Relaxed surfaces of LiMgP (P-43m)

Miller indices refer to the conventional cell with roughly a = 6.0 Å. A slab's termination, or an adsorbate's site, needn't be the most stable one. Unless it was free, the lattice is the bulk crystal's, which may come from another functional.

A (111) slab (12 Li, 12 Mg and 12 P atoms), relaxed in r2SCAN with the first 12 atoms held:
36
Lattice="8.5229 0 0 4.2615 7.3811 0 0 0 23.0187" pbc="T T F"
Mg 2.131 1.23 10.639
Mg 6.392 1.23 10.639
Mg 4.261 4.921 10.639
Li 8.523 4.921 10.639
P 8.523 2.426 11.522
P 4.261 2.46 11.472
P 6.362 6.168 11.522
P 10.684 6.168 11.522
Mg 0 0 12.379
Li 4.261 0 12.379
Li 2.131 3.691 12.379
Li 6.392 3.691 12.379
Mg 6.423 3.708 7.339
Mg 10.623 3.708 7.339
Mg 8.523 7.345 7.339
Li 0 0 7.414
P 8.523 4.921 7.864
P 2.17 1.253 7.977
P 6.353 1.253 7.977
P 4.261 4.876 7.977
Mg 4.261 2.46 8.937
Li 8.523 2.461 8.976
Li 6.393 6.15 8.976
Li 10.653 6.15 8.976
Li 4.261 2.46 14.166
Mg 8.523 2.469 14.156
Mg 6.4 6.147 14.156
Mg 10.646 6.147 14.156
P 0 0 14.932
P 6.436 3.716 15.006
P 10.61 3.716 15.006
P 8.523 7.331 15.006
Li 2.204 1.273 15.735
Li 6.319 1.273 15.735
Li 4.261 4.836 15.735
Mg 8.523 4.921 15.777

A (110) slab (12 Li, 12 Mg and 12 P atoms), relaxed in r2SCAN:
36
Lattice="6.0266 0 0 0 8.5229 0 0 0 27.1044" pbc="T T F"
P 4.577 0.04 7.12
Li 0.37 1.641 7.136
Mg 3.125 6.712 7.338
Mg 3.084 0.35 9.131
P 1.609 6.357 9.243
Mg 6.002 8.361 9.23
P 1.362 2.129 9.36
Li 2.811 4.149 9.455
Li 0.142 4.28 9.6
P 4.464 0.019 11.374
Li 5.943 2.065 11.422
P 4.442 4.269 11.45
Mg 3.009 6.46 11.371
Mg 2.917 2.107 11.457
Li 5.977 6.438 11.502
Li 5.98 0.04 13.552
P 1.476 2.172 13.552
Mg 2.956 4.296 13.552
Mg 5.983 4.25 13.552
P 1.489 6.38 13.552
Li 2.993 8.512 13.552
Mg 2.917 2.107 15.648
Li 5.977 6.438 15.603
P 4.464 0.019 15.731
Li 5.943 2.065 15.683
P 4.442 4.269 15.655
Mg 3.009 6.46 15.734
Li 0.142 4.28 17.505
Li 2.811 4.149 17.65
P 1.362 2.129 17.744
P 1.609 6.357 17.861
Mg 6.002 8.361 17.874
Mg 3.084 0.35 17.974
Mg 3.125 6.712 19.767
P 4.577 0.04 19.984
Li 0.37 1.641 19.969

A (221) slab (24 Li, 24 Mg and 24 P atoms), relaxed in r2SCAN with the first 28 atoms held:
72
Lattice="8.5229 0 0 4.2615 12.7844 0 0 0 26.3733" pbc="T T F"
Li 2.131 4.972 11.178
Li 6.392 4.972 11.178
Mg 4.261 11.364 11.178
Li 8.523 11.364 11.178
P 2.101 0.02 11.687
P 6.422 0.02 11.687
Li 4.261 1.42 12.182
Mg 8.523 1.42 12.182
Mg 6.392 7.813 12.182
Mg 10.654 7.813 12.182
P 4.261 9.223 12.649
P 8.523 9.203 12.706
Li 4.261 4.261 13.187
Mg 8.523 4.261 13.187
Li 6.392 10.654 13.187
Li 10.654 10.654 13.187
P 2.101 5.702 13.696
P 6.422 5.702 13.696
Mg 2.131 0.71 14.191
Mg 6.392 0.71 14.191
Li 4.261 7.102 14.191
Mg 8.523 7.102 14.191
P 4.261 2.101 14.715
P 8.523 2.121 14.658
Li 2.131 3.551 15.196
Li 6.392 3.551 15.196
Li 4.261 9.943 15.196
Mg 8.523 9.943 15.196
Li 8.523 0.016 7.313
Mg 8.523 12.725 7.34
P 2.179 1.36 7.637
P 6.344 1.36 7.637
Li 8.523 2.609 8.044
Mg 4.261 2.657 8.076
Mg 6.42 9.307 8.329
Mg 10.626 9.307 8.329
P 4.261 10.598 8.64
P 8.523 10.57 8.57
Li 6.399 12.11 9.201
Li 10.646 12.11 9.201
Mg 4.261 5.786 9.399
Li 8.523 5.8 9.461
P 6.36 7.14 9.634
P 10.686 7.14 9.634
Mg 2.113 2.099 10.095
Mg 6.41 2.099 10.095
Mg 4.261 8.567 10.205
Li 8.523 8.574 10.228
P 4.261 3.564 10.485
P 8.523 3.527 10.616
P 6.418 11.376 15.739
P 10.628 11.376 15.739
Mg 4.261 0.01 16.228
Li 8.523 0.046 16.216
Mg 2.143 6.378 16.214
Mg 6.38 6.378 16.214
P 8.523 7.813 16.639
P 4.261 7.784 16.703
Li 6.331 9.131 17.022
Li 10.714 9.131 17.022
Mg 4.261 2.883 17.228
Li 8.523 2.866 17.206
P 2.178 4.335 17.722
P 6.345 4.335 17.722
Li 8.523 5.578 18.124
Mg 4.261 5.692 18.139
Mg 6.32 12.44 18.143
Mg 10.726 12.44 18.143
P 4.261 0.754 18.668
P 8.523 0.813 18.713
Li 2.007 2.301 19.187
Li 6.516 2.301 19.187

A (211) slab (20 Li, 20 Mg and 20 P atoms), relaxed in r2SCAN with the first 24 atoms held:
60
Lattice="8.5229 0 0 0 10.4384 0 0 0 25.3916" pbc="T T F"
P 4.261 0.882 10.816
P 0 0.833 10.851
Li 0 3.479 10.851
Mg 4.261 3.479 10.851
Mg 0 8.699 10.851
Li 4.261 8.699 10.851
Li 2.131 1.74 12.081
Li 6.392 1.74 12.081
P 2.161 4.362 12.098
P 6.362 4.362 12.098
Mg 2.131 6.959 12.081
Mg 6.392 6.959 12.081
Mg 0 0 13.311
Li 4.261 0 13.311
Li 0 5.219 13.311
Mg 4.261 5.219 13.311
P 0 7.841 13.276
P 4.261 7.792 13.311
Mg 2.131 3.479 14.541
Mg 6.392 3.479 14.541
Li 2.131 8.699 14.541
Li 6.392 8.699 14.541
P 2.101 0.882 14.558
P 6.422 0.882 14.558
P 2.089 0.872 7.194
P 6.434 0.872 7.194
Li 2.224 9.016 7.294
Li 6.299 9.016 7.294
Mg 2.074 3.302 7.434
Mg 6.449 3.302 7.434
Li 0 1.488 8.245
Mg 4.261 1.498 8.154
P 0 4.347 8.358
P 4.261 4.27 8.382
Mg 0 6.746 8.64
Li 4.261 6.7 8.787
Mg 2.118 0.144 9.62
Mg 6.405 0.144 9.62
Li 2.132 5.132 9.632
Li 6.391 5.132 9.632
P 2.098 7.835 9.557
P 6.425 7.835 9.557
Li 4.261 1.529 15.722
Mg 0 1.595 15.75
P 4.261 4.419 15.779
Li 0 7.144 15.827
Mg 4.261 7.09 15.799
P 0 4.319 15.912
Li 2.101 5.496 16.756
Li 6.422 5.496 16.756
P 2.169 7.889 17.043
P 6.354 7.889 17.043
Mg 2.175 0.081 17.107
Mg 6.348 0.081 17.107
Li 4.261 3.096 17.883
Mg 0 3.13 18.096
P 0 0.787 18.194
P 4.261 0.815 18.229
Li 0 8.681 18.155
Mg 4.261 8.79 18.197

A (110) slab (24 Li, 24 Mg and 24 P atoms), relaxed in r2SCAN:
72
Lattice="8.5229 0 0 0 12.0533 0 0 0 27.1044" pbc="T T F"
Mg 4.261 9.049 7.212
Li 0 9.139 7.184
P 2.184 10.504 7.191
P 6.339 10.504 7.191
Li 0 11.856 7.304
Mg 4.261 11.908 7.374
P 4.261 1.532 9.245
P 0 1.524 9.311
P 0 7.576 9.327
P 4.261 7.561 9.269
Mg 2.159 9.085 9.298
Mg 6.364 9.085 9.298
Li 2.126 11.958 9.301
Li 6.397 11.958 9.301
Mg 2.17 2.794 9.447
Mg 6.353 2.794 9.447
Li 2.184 6.232 9.407
Li 6.339 6.232 9.407
P 2.106 4.503 11.344
P 6.417 4.503 11.344
Li 4.261 0.009 11.433
Mg 0 3.032 11.424
Li 4.261 3.026 11.446
Mg 0 6.057 11.385
Li 4.261 6.075 11.388
Mg 0 9.06 11.411
Li 4.261 9.067 11.407
Mg 0 0.013 11.451
P 2.096 10.556 11.481
P 6.427 10.556 11.481
P 0 1.562 13.526
Mg 2.138 3.028 13.548
Mg 6.385 3.028 13.548
Li 2.132 6.053 13.545
Li 6.391 6.053 13.545
P 0 7.56 13.519
Li 2.129 0.026 13.559
Li 6.394 0.026 13.559
P 4.261 1.533 13.586
P 4.261 7.589 13.578
Mg 2.123 9.055 13.557
Mg 6.4 9.055 13.557
P 2.166 4.529 15.624
P 6.357 4.529 15.624
Li 0 0.048 15.716
Mg 4.261 0.031 15.719
Li 0 3.041 15.698
Mg 4.261 3.034 15.693
Li 0 6.036 15.671
Mg 4.261 6.04 15.653
Li 0 9.052 15.659
Mg 4.261 9.059 15.68
P 2.155 10.53 15.76
P 6.367 10.53 15.76
Li 2.077 0.206 17.697
Li 6.446 0.206 17.697
Mg 2.092 8.821 17.657
Mg 6.431 8.821 17.657
P 0 1.535 17.836
P 4.261 1.549 17.777
Mg 2.103 3.058 17.807
Mg 6.42 3.058 17.807
Li 2.136 5.931 17.803
Li 6.387 5.931 17.803
P 4.261 7.551 17.793
P 0 7.558 17.86
Mg 0 5.882 19.731
Li 4.261 5.83 19.8
Mg 0 3.022 19.893
Li 4.261 3.113 19.921
P 2.077 4.478 19.913
P 6.445 4.478 19.913
